Relaxed surfaces of Sn3In4Ni7 (P6/m)

Miller indices refer to the conventional cell with roughly a = 13.9 Å, c = 4.3 Å. A slab's termination, or an adsorbate's site, needn't be the most stable one. Unless it was free, the lattice is the bulk crystal's, which may come from another functional.

A (0001) slab (24 In, 42 Ni and 18 Sn atoms), relaxed in r2SCAN with the first 42 atoms held:
84
Lattice="13.7131 0 0 -6.8566 11.8759 0 0 0 20.9074" pbc="T T F"
In 10.782 0.595 9.359
In 7.843 1.12 9.359
In 1.981 2.241 9.359
In -0.95 2.836 9.359
Sn 6.857 3.959 9.359
In 3.905 4.524 9.359
In -1.965 5.644 9.359
In 8.822 6.232 9.359
In 2.952 7.352 9.359
Sn 0 7.917 9.359
In 7.807 9.04 9.359
In 4.876 9.635 9.359
In -0.986 10.756 9.359
In -3.926 11.281 9.359
Sn 0 0 11.548
Ni 6.857 0 11.548
Ni 2.449 0.826 11.548
Ni 9.311 0.875 11.548
Sn 4.889 1.671 11.548
Ni 11.773 1.708 11.548
Ni 0.51 2.534 11.548
Ni 7.341 2.557 11.548
Ni 2.958 3.375 11.548
Sn 9.822 3.398 11.548
Ni -1.443 4.249 11.548
Ni 5.4 4.24 11.548
Sn 0.997 5.069 11.548
Ni 7.829 5.079 11.548
Ni -3.428 5.938 11.548
Ni 3.428 5.938 11.548
Ni -0.972 6.797 11.548
Sn 5.859 6.807 11.548
Ni 1.456 7.636 11.548
Ni 8.3 7.627 11.548
Sn -2.965 8.478 11.548
Ni 3.898 8.501 11.548
Ni -0.484 9.319 11.548
Ni 6.347 9.342 11.548
Ni -4.917 10.167 11.548
Sn 1.968 10.205 11.548
Ni -2.455 11.001 11.548
Ni 4.407 11.05 11.548
Sn 0 0 6.884
Sn 4.896 1.688 6.884
Sn 9.803 3.396 6.884
Sn 0.987 5.084 6.884
Sn 5.87 6.792 6.884
Sn -2.947 8.479 6.884
Sn 1.96 10.188 6.884
Ni 6.857 0 7.246
Ni 2.452 0.834 7.243
Ni 9.309 0.859 7.244
Ni 11.765 1.706 7.243
Ni 0.504 2.54 7.243
Ni 2.946 3.385 7.244
Ni -1.459 4.244 7.244
Ni -3.428 5.938 7.246
Ni 3.428 5.938 7.246
Ni 8.315 7.632 7.244
Ni 3.911 8.491 7.244
Ni 6.353 9.336 7.243
Ni -4.909 10.17 7.243
Ni -2.452 11.017 7.244
Ni 4.405 11.042 7.243
Ni 7.346 2.55 7.272
Ni 5.392 4.239 7.272
Ni 7.832 5.086 7.272
Ni -0.975 6.79 7.272
Ni 1.464 7.636 7.272
Ni -0.489 9.326 7.272
In 10.779 0.588 13.823
In 7.833 1.132 13.812
In 1.976 2.247 13.823
In -0.958 2.835 13.823
Sn 6.857 3.959 13.786
In 3.92 4.526 13.812
In -1.959 5.658 13.812
In 8.816 6.218 13.812
In 2.936 7.35 13.812
Sn 0 7.917 13.786
In 7.814 9.041 13.823
In 4.88 9.629 13.823
In -0.977 10.744 13.812
In -3.923 11.288 13.823

A (0001) slab (24 In, 42 Ni and 18 Sn atoms), relaxed in r2SCAN with the first 42 atoms held:
84
Lattice="13.7131 0 0 -6.8566 11.8759 0 0 0 20.9074" pbc="T T F"
Sn 0 0 5.634
Sn 4.896 1.688 5.634
Sn 9.803 3.396 5.634
Sn 0.987 5.084 5.634
Sn 5.87 6.792 5.634
Sn -2.947 8.479 5.634
Sn 1.96 10.188 5.634
Ni 6.857 0 5.996
Ni 2.452 0.834 5.993
Ni 9.309 0.859 5.994
Ni 11.765 1.706 5.993
Ni 0.504 2.54 5.993
Ni 7.346 2.55 6.022
Ni 2.946 3.385 5.994
Ni -1.459 4.244 5.994
Ni 5.392 4.239 6.022
Ni 7.832 5.086 6.022
Ni -3.428 5.938 5.996
Ni 3.428 5.938 5.996
Ni -0.975 6.79 6.022
Ni 1.464 7.636 6.022
Ni 8.315 7.632 5.994
Ni 3.911 8.491 5.994
Ni -0.489 9.326 6.022
Ni 6.353 9.336 5.993
Ni -4.909 10.17 5.993
Ni -2.452 11.017 5.994
Ni 4.405 11.042 5.993
In 10.782 0.595 8.109
In 7.843 1.12 8.109
In 1.981 2.241 8.109
In -0.95 2.836 8.109
Sn 6.857 3.959 8.109
In 3.905 4.524 8.109
In -1.965 5.644 8.109
In 8.822 6.232 8.109
In 2.952 7.352 8.109
Sn 0 7.917 8.109
In 7.807 9.04 8.109
In 4.876 9.635 8.109
In -0.986 10.756 8.109
In -3.926 11.281 8.109
Ni 6.857 0 10.279
Ni 2.45 0.838 10.289
Ni 9.311 0.855 10.281
Ni 11.763 1.703 10.289
Ni 0.499 2.541 10.289
Ni 7.343 2.553 10.261
Ni 2.941 3.385 10.281
Ni -1.461 4.24 10.281
Ni 5.397 4.24 10.261
Ni 7.831 5.082 10.261
Ni -3.428 5.938 10.279
Ni 3.428 5.938 10.279
Ni -0.974 6.794 10.261
Ni 1.46 7.635 10.261
Ni 8.317 7.636 10.281
Ni 3.915 8.491 10.281
Ni -0.486 9.323 10.261
Ni 6.357 9.335 10.289
Ni -4.906 10.173 10.289
Ni -2.455 11.021 10.281
Ni 4.407 11.038 10.289
Sn 0 0 10.416
Sn 4.889 1.685 10.405
Sn 9.81 3.391 10.405
Sn 0.985 5.076 10.405
Sn 5.871 6.8 10.405
Sn -2.953 8.485 10.405
Sn 1.968 10.191 10.405
Sn 6.857 3.959 12.52
Sn 0 7.917 12.52
In 10.779 0.583 12.58
In 7.836 1.13 12.557
In 1.972 2.25 12.58
In -0.962 2.832 12.58
In 3.917 4.525 12.557
In -1.96 5.655 12.557
In 8.817 6.221 12.557
In 2.939 7.351 12.557
In 7.819 9.044 12.58
In 4.885 9.626 12.58
In -0.979 10.746 12.557
In -3.923 11.293 12.58

A (0001) slab (24 In, 42 Ni and 18 Sn atoms), relaxed in r2SCAN with the first 42 atoms held:
84
Lattice="13.7131 0 0 -6.8566 11.8759 0 0 0 20.9074" pbc="T T F"
In 10.779 0.588 5.835
In 7.833 1.132 5.845
In 1.976 2.247 5.835
In -0.958 2.835 5.835
In 3.92 4.526 5.845
In -1.959 5.658 5.845
In 8.816 6.218 5.845
In 2.936 7.35 5.845
In 7.814 9.041 5.835
In 4.88 9.629 5.835
In -0.977 10.744 5.845
In -3.923 11.288 5.835
Sn 6.857 3.959 5.871
Sn 0 7.917 5.871
Sn 0 0 8.109
Ni 6.857 0 8.109
Ni 2.449 0.826 8.109
Ni 9.311 0.875 8.109
Sn 4.889 1.671 8.109
Ni 11.773 1.708 8.109
Ni 0.51 2.534 8.109
Ni 7.341 2.557 8.109
Ni 2.958 3.375 8.109
Sn 9.822 3.398 8.109
Ni -1.443 4.249 8.109
Ni 5.4 4.24 8.109
Sn 0.997 5.069 8.109
Ni 7.829 5.079 8.109
Ni -3.428 5.938 8.109
Ni 3.428 5.938 8.109
Ni -0.972 6.797 8.109
Sn 5.859 6.807 8.109
Ni 1.456 7.636 8.109
Ni 8.3 7.627 8.109
Sn -2.965 8.478 8.109
Ni 3.898 8.501 8.109
Ni -0.484 9.319 8.109
Ni 6.347 9.342 8.109
Ni -4.917 10.167 8.109
Sn 1.968 10.205 8.109
Ni -2.455 11.001 8.109
Ni 4.407 11.05 8.109
In 10.787 0.587 10.298
In 7.848 1.111 10.281
In 1.971 2.241 10.298
In -0.955 2.827 10.298
Sn 6.857 3.959 10.281
In 3.895 4.524 10.281
In -1.97 5.635 10.281
In 8.827 6.241 10.281
In 2.961 7.352 10.281
Sn 0 7.917 10.281
In 7.811 9.048 10.298
In 4.885 9.635 10.298
In -0.991 10.764 10.281
In -3.931 11.289 10.298
Ni 6.857 0 12.396
Ni 2.451 0.837 12.415
Ni 9.306 0.858 12.404
Ni 11.763 1.704 12.415
Ni 0.501 2.541 12.415
Ni 7.346 2.549 12.366
Ni 2.946 3.388 12.404
Ni -1.461 4.245 12.404
Ni 5.391 4.24 12.366
Ni 7.833 5.087 12.366
Ni -3.428 5.938 12.396
Ni 3.428 5.938 12.396
Ni -0.976 6.789 12.366
Ni 1.465 7.636 12.366
Ni 8.317 7.631 12.404
Ni 3.91 8.488 12.404
Ni -0.489 9.327 12.366
Ni 6.356 9.335 12.415
Ni -4.906 10.172 12.415
Ni -2.45 11.018 12.404
Ni 4.406 11.039 12.415
Sn 0 0 12.778
Sn 4.898 1.689 12.762
Sn 9.801 3.397 12.762
Sn 0.986 5.086 12.762
Sn 5.871 6.79 12.762
Sn -2.945 8.479 12.762
Sn 1.959 10.187 12.762

A (0001) slab with H added as an adsorbate (1 H, 24 In, 42 Ni and 18 Sn atoms), relaxed in r2SCAN with the first 42 atoms held:
85
Lattice="13.7131 0 0 -6.8566 11.8759 0 0 0 20.9074" pbc="T T F"
In 10.779 0.588 5.835
In 7.833 1.132 5.845
In 1.976 2.247 5.835
In -0.958 2.835 5.835
In 3.92 4.526 5.845
In -1.959 5.658 5.845
In 8.816 6.218 5.845
In 2.936 7.35 5.845
In 7.814 9.041 5.835
In 4.88 9.629 5.835
In -0.977 10.744 5.845
In -3.923 11.288 5.835
Sn 6.857 3.959 5.871
Sn 0 7.917 5.871
Sn 0 0 8.109
Ni 6.857 0 8.109
Ni 2.449 0.826 8.109
Ni 9.311 0.875 8.109
Sn 4.889 1.671 8.109
Ni 11.773 1.708 8.109
Ni 0.51 2.534 8.109
Ni 7.341 2.557 8.109
Ni 2.958 3.375 8.109
Sn 9.822 3.398 8.109
Ni -1.443 4.249 8.109
Ni 5.4 4.24 8.109
Sn 0.997 5.069 8.109
Ni 7.829 5.079 8.109
Ni -3.428 5.938 8.109
Ni 3.428 5.938 8.109
Ni -0.972 6.797 8.109
Sn 5.859 6.807 8.109
Ni 1.456 7.636 8.109
Ni 8.3 7.627 8.109
Sn -2.965 8.478 8.109
Ni 3.898 8.501 8.109
Ni -0.484 9.319 8.109
Ni 6.347 9.342 8.109
Ni -4.917 10.167 8.109
Sn 1.968 10.205 8.109
Ni -2.455 11.001 8.109
Ni 4.407 11.05 8.109
In 10.792 0.588 10.292
In 7.853 1.113 10.276
In 1.972 2.242 10.297
In -0.94 2.826 10.3
Sn 6.853 3.961 10.276
In 3.887 4.514 10.283
In -1.97 5.632 10.276
In 8.828 6.238 10.277
In 2.956 7.346 10.275
Sn -0.005 7.923 10.276
In 7.815 9.048 10.293
In 4.881 9.628 10.292
In -0.992 10.768 10.275
In -3.934 11.302 10.3
Ni 9.318 0.86 12.398
Ni 11.772 1.702 12.409
Ni 7.36 2.552 12.36
Ni -1.451 4.244 12.399
Ni 5.387 4.236 12.362
Ni 7.832 5.086 12.362
Ni -3.426 5.934 12.393
Ni 3.421 5.932 12.393
Ni -0.988 6.799 12.36
Ni 1.461 7.646 12.36
Ni 8.319 7.63 12.4
Ni 3.906 8.478 12.399
Ni -0.495 9.335 12.361
Ni 6.352 9.318 12.408
Ni -4.907 10.177 12.409
Ni -2.449 11.025 12.399
Ni 4.397 11.028 12.408
Ni 0.015 11.873 12.391
Ni 2.457 0.829 12.472
Ni 0.493 2.543 12.471
Ni 2.957 3.393 12.462
Sn 9.81 3.399 12.75
Sn 5.868 6.783 12.749
Sn -2.951 8.482 12.749
Sn 4.937 1.68 12.756
Sn 0.974 5.119 12.757
Sn 1.96 10.186 12.756
Sn 6.834 11.846 12.767
H 1.973 2.257 13.201

A (0001) slab with H added as an adsorbate (1 H, 24 In, 42 Ni and 18 Sn atoms), relaxed in r2SCAN with the first 42 atoms held:
85
Lattice="13.7131 0 0 -6.8566 11.8759 0 0 0 20.9074" pbc="T T F"
In 10.779 0.588 5.835
In 7.833 1.132 5.845
In 1.976 2.247 5.835
In -0.958 2.835 5.835
In 3.92 4.526 5.845
In -1.959 5.658 5.845
In 8.816 6.218 5.845
In 2.936 7.35 5.845
In 7.814 9.041 5.835
In 4.88 9.629 5.835
In -0.977 10.744 5.845
In -3.923 11.288 5.835
Sn 6.857 3.959 5.871
Sn 0 7.917 5.871
Sn 0 0 8.109
Ni 6.857 0 8.109
Ni 2.449 0.826 8.109
Ni 9.311 0.875 8.109
Sn 4.889 1.671 8.109
Ni 11.773 1.708 8.109
Ni 0.51 2.534 8.109
Ni 7.341 2.557 8.109
Ni 2.958 3.375 8.109
Sn 9.822 3.398 8.109
Ni -1.443 4.249 8.109
Ni 5.4 4.24 8.109
Sn 0.997 5.069 8.109
Ni 7.829 5.079 8.109
Ni -3.428 5.938 8.109
Ni 3.428 5.938 8.109
Ni -0.972 6.797 8.109
Sn 5.859 6.807 8.109
Ni 1.456 7.636 8.109
Ni 8.3 7.627 8.109
Sn -2.965 8.478 8.109
Ni 3.898 8.501 8.109
Ni -0.484 9.319 8.109
Ni 6.347 9.342 8.109
Ni -4.917 10.167 8.109
Sn 1.968 10.205 8.109
Ni -2.455 11.001 8.109
Ni 4.407 11.05 8.109
In 10.782 0.593 10.293
In 7.84 1.129 10.286
In 1.978 2.242 10.293
In -0.948 2.829 10.292
Sn 6.857 3.959 10.273
In 3.914 4.522 10.286
In -1.975 5.64 10.276
In 8.815 6.225 10.286
In 2.959 7.346 10.276
Sn 0 7.917 10.278
In 7.809 9.042 10.293
In 4.88 9.64 10.292
In -0.985 10.766 10.276
In -3.932 11.282 10.292
Ni 6.854 0.006 12.392
Ni 2.443 0.826 12.408
Ni 9.305 0.868 12.4
Ni 11.776 1.703 12.408
Ni 0.512 2.544 12.409
Ni 7.343 2.546 12.427
Ni 2.955 3.383 12.4
Ni 5.39 4.244 12.427
Ni -1.445 4.251 12.397
Ni 7.837 5.086 12.427
Ni 3.435 5.937 12.392
Ni 10.281 5.933 12.392
Ni -0.98 6.79 12.363
Ni 1.466 7.632 12.363
Ni 8.309 7.625 12.4
Ni 3.897 8.499 12.397
Ni -0.486 9.329 12.363
Ni 6.351 9.347 12.408
Ni -4.91 10.161 12.409
Ni -2.452 11.002 12.397
Ni 4.398 11.047 12.409
Sn 0.994 5.088 12.748
Sn -2.947 8.471 12.748
Sn 1.953 10.193 12.748
Sn 0 0 12.766
Sn 4.874 1.659 12.756
Sn 9.839 3.391 12.756
Sn 5.856 6.825 12.756
H 6.857 3.959 13.196

A (0001) slab with S added as an adsorbate (24 In, 42 Ni, 1 S and 18 Sn atoms), relaxed in r2SCAN with the first 42 atoms held:
85
Lattice="13.7131 0 0 -6.8566 11.8759 0 0 0 20.9074" pbc="T T F"
In 10.779 0.588 5.835
In 7.833 1.132 5.845
In 1.976 2.247 5.835
In -0.958 2.835 5.835
In 3.92 4.526 5.845
In -1.959 5.658 5.845
In 8.816 6.218 5.845
In 2.936 7.35 5.845
In 7.814 9.041 5.835
In 4.88 9.629 5.835
In -0.977 10.744 5.845
In -3.923 11.288 5.835
Sn 6.857 3.959 5.871
Sn 0 7.917 5.871
Sn 0 0 8.109
Ni 6.857 0 8.109
Ni 2.449 0.826 8.109
Ni 9.311 0.875 8.109
Sn 4.889 1.671 8.109
Ni 11.773 1.708 8.109
Ni 0.51 2.534 8.109
Ni 7.341 2.557 8.109
Ni 2.958 3.375 8.109
Sn 9.822 3.398 8.109
Ni -1.443 4.249 8.109
Ni 5.4 4.24 8.109
Sn 0.997 5.069 8.109
Ni 7.829 5.079 8.109
Ni -3.428 5.938 8.109
Ni 3.428 5.938 8.109
Ni -0.972 6.797 8.109
Sn 5.859 6.807 8.109
Ni 1.456 7.636 8.109
Ni 8.3 7.627 8.109
Sn -2.965 8.478 8.109
Ni 3.898 8.501 8.109
Ni -0.484 9.319 8.109
Ni 6.347 9.342 8.109
Ni -4.917 10.167 8.109
Sn 1.968 10.205 8.109
Ni -2.455 11.001 8.109
Ni 4.407 11.05 8.109
In 10.795 0.598 10.3
In 7.855 1.108 10.276
In 1.963 2.241 10.3
In -0.954 2.828 10.335
Sn 6.847 3.958 10.269
In 3.888 4.522 10.274
In -1.963 5.626 10.285
In 8.836 6.233 10.274
In 2.965 7.359 10.27
Sn -0.009 7.915 10.277
In 7.817 9.036 10.287
In 4.886 9.645 10.29
In -0.99 10.766 10.275
In -3.927 11.296 10.293
Ni 6.858 -0.001 12.394
Ni 2.459 0.829 12.419
Ni 9.3 0.863 12.408
Ni 7.31 2.542 12.355
Ni 2.954 3.397 12.408
Ni 5.38 4.24 12.357
Ni 7.807 5.097 12.357
Ni 10.279 5.935 12.403
Ni 3.458 5.961 12.389
Ni -0.967 6.798 12.37
Ni 8.327 7.618 12.397
Ni 1.479 7.673 12.355
Ni 3.919 8.501 12.394
Ni -0.486 9.332 12.363
Ni 6.363 9.302 12.404
Ni -4.877 10.141 12.402
Ni -2.444 11.016 12.402
Ni 4.413 11.034 12.416
Ni 11.735 1.675 12.507
Ni 0.549 2.533 12.505
Ni -1.464 4.293 12.497
Sn 4.89 1.681 12.74
Sn 9.731 3.41 12.706
Sn 1.041 5.146 12.716
Sn -2.932 8.47 12.741
Sn 1.964 10.201 12.741
Sn 6.887 11.805 12.717
Sn 5.875 6.789 12.763
S -0.963 2.842 14.031

A (0001) slab with S added as an adsorbate (24 In, 42 Ni, 1 S and 18 Sn atoms), relaxed in r2SCAN with the first 42 atoms held:
85
Lattice="13.7131 0 0 -6.8566 11.8759 0 0 0 20.9074" pbc="T T F"
In 10.779 0.588 5.835
In 7.833 1.132 5.845
In 1.976 2.247 5.835
In -0.958 2.835 5.835
In 3.92 4.526 5.845
In -1.959 5.658 5.845
In 8.816 6.218 5.845
In 2.936 7.35 5.845
In 7.814 9.041 5.835
In 4.88 9.629 5.835
In -0.977 10.744 5.845
In -3.923 11.288 5.835
Sn 6.857 3.959 5.871
Sn 0 7.917 5.871
Sn 0 0 8.109
Ni 6.857 0 8.109
Ni 2.449 0.826 8.109
Ni 9.311 0.875 8.109
Sn 4.889 1.671 8.109
Ni 11.773 1.708 8.109
Ni 0.51 2.534 8.109
Ni 7.341 2.557 8.109
Ni 2.958 3.375 8.109
Sn 9.822 3.398 8.109
Ni -1.443 4.249 8.109
Ni 5.4 4.24 8.109
Sn 0.997 5.069 8.109
Ni 7.829 5.079 8.109
Ni -3.428 5.938 8.109
Ni 3.428 5.938 8.109
Ni -0.972 6.797 8.109
Sn 5.859 6.807 8.109
Ni 1.456 7.636 8.109
Ni 8.3 7.627 8.109
Sn -2.965 8.478 8.109
Ni 3.898 8.501 8.109
Ni -0.484 9.319 8.109
Ni 6.347 9.342 8.109
Ni -4.917 10.167 8.109
Sn 1.968 10.205 8.109
Ni -2.455 11.001 8.109
Ni 4.407 11.05 8.109
In 10.791 0.596 10.287
In 7.838 1.112 10.276
In 1.977 2.233 10.287
In -0.954 2.836 10.292
Sn 6.857 3.959 10.276
In 3.9 4.532 10.276
In -1.954 5.654 10.292
In 8.831 6.232 10.276
In 2.937 7.356 10.292
Sn 0 7.917 10.312
In 7.802 9.047 10.287
In 4.878 9.632 10.292
In -0.982 10.741 10.292
In -3.924 11.284 10.292
Ni 6.864 0.009 12.398
Ni 2.459 0.828 12.408
Ni 9.318 0.894 12.393
Ni 11.767 1.715 12.408
Ni 0.508 2.511 12.406
Ni 7.344 2.552 12.364
Ni 2.972 3.359 12.393
Ni -1.452 4.237 12.407
Ni 5.394 4.24 12.364
Ni 7.831 5.084 12.364
Ni 3.432 5.927 12.398
Ni 10.273 5.94 12.398
Ni 8.28 7.623 12.393
Ni 3.913 8.5 12.407
Ni 6.344 9.333 12.408
Ni -4.936 10.181 12.406
Ni -2.461 11.015 12.407
Ni 4.428 11.06 12.406
Ni -0.999 6.771 12.47
Ni 1.492 7.625 12.47
Ni -0.493 9.356 12.47
Sn 1.014 5.015 12.714
Sn -3.02 8.49 12.714
Sn 2.006 10.247 12.714
Sn 0 0 12.78
Sn 4.907 1.682 12.752
Sn 9.803 3.409 12.752
Sn 5.859 6.785 12.752
S 0 7.917 14.032
